Relaxed crystal structures

CsAg2F5 (P-1), relaxed in r2SCAN:
{"group": "P-1", "cell": {"a": 6.741, "b": 6.768, "c": 7.492, "alpha": 69.04, "beta": 66.54, "gamma": 74.07}, "sites": [["Cs", "2i", 0.3749, 0.4035, 0.348], ["Ag", "1a", 0, 0, 0], ["Ag", "1b", 0, 0, 0.5], ["Ag", "1c", 0, 0.5, 0], ["Ag", "1d", 0.5, 0, 0], ["F", "2i", 0.0575, 0.6264, 0.6951], ["F", "2i", 0.0978, 0.0928, 0.6856], ["F", "2i", 0.2604, 0.7543, 0.9934], ["F", "2i", 0.2846, 0.2808, 0.9373], ["F", "2i", 0.3328, 0.9517, 0.3124]]}

AgF2 (P42/mnm), relaxed in r2SCAN:
{"group": "P4_2/mnm", "cell": {"a": 4.871, "c": 3.679}, "sites": [["Ag", "2a", 0, 0, 0], ["F", "4f", 0.297, 0.297, 0]]}

Ag2CoF5 (C2/c), relaxed in r2SCAN:
{"group": "C2/c", "cell": {"a": 10.792, "b": 5.499, "c": 7.744, "beta": 110.93}, "sites": [["Ag", "8f", 0.3534, 0.9763, 0.1766], ["Co", "4a", 0, 0, 0], ["F", "4e", 0, 0.0589, 0.25], ["F", "8f", 0.1319, 0.2341, 0.0468], ["F", "8f", 0.1381, 0.7534, 0.0865]]}

Ag2CoF5 (C2/c), relaxed in PBEsol:
{"group": "C2/c", "cell": {"a": 10.618, "b": 5.703, "c": 7.182, "beta": 110.03}, "sites": [["Ag", "8f", 0.3547, 0.9727, 0.1793], ["Co", "4a", 0, 0, 0], ["F", "4e", 0, 0.0888, 0.25], ["F", "8f", 0.1261, 0.2309, 0.033], ["F", "8f", 0.1358, 0.7843, 0.0968]]}

Ag3Co2F10 (P-1), relaxed in r2SCAN:
{"group": "P-1", "cell": {"a": 6.721, "b": 7.24, "c": 5.455, "alpha": 95.78, "beta": 111.31, "gamma": 119.28}, "sites": [["Ag", "1a", 0, 0, 0], ["Ag", "2i", 0.1978, 0.6379, 0.3246], ["Co", "1d", 0.5, 0, 0], ["Co", "1e", 0.5, 0.5, 0], ["F", "2i", 0.1529, 0.3326, -0.0159], ["F", "2i", 0.3512, 1.03, 0.2435], ["F", "2i", 0.4561, 0.2161, -0.1572], ["F", "2i", 0.6455, 0.507, 0.3525], ["F", "2i", 0.8275, 0.231, 0.2667]]}

Ag2CoF6 (Pc), relaxed in r2SCAN:
{"group": "Pn", "cell": {"a": 5.409, "b": 5.615, "c": 8.476, "beta": 88.82}, "sites": [["Co", "2a", 0, 0.2534, 0], ["Ag", "2a", 0, 0.2529, 0.5015], ["Ag", "2a", 0.5174, 0.1936, 0.2543], ["F", "2a", 0.0984, 0.2711, 0.2048], ["F", "2a", 0.9093, 0.2264, 0.795], ["F", "2a", 0.7068, 0.4425, 0.0547], ["F", "2a", 0.2856, 0.0488, 0.9523], ["F", "2a", 0.1876, 0.5401, 0.9456], ["F", "2a", 0.8032, 0.9691, 0.051]]}
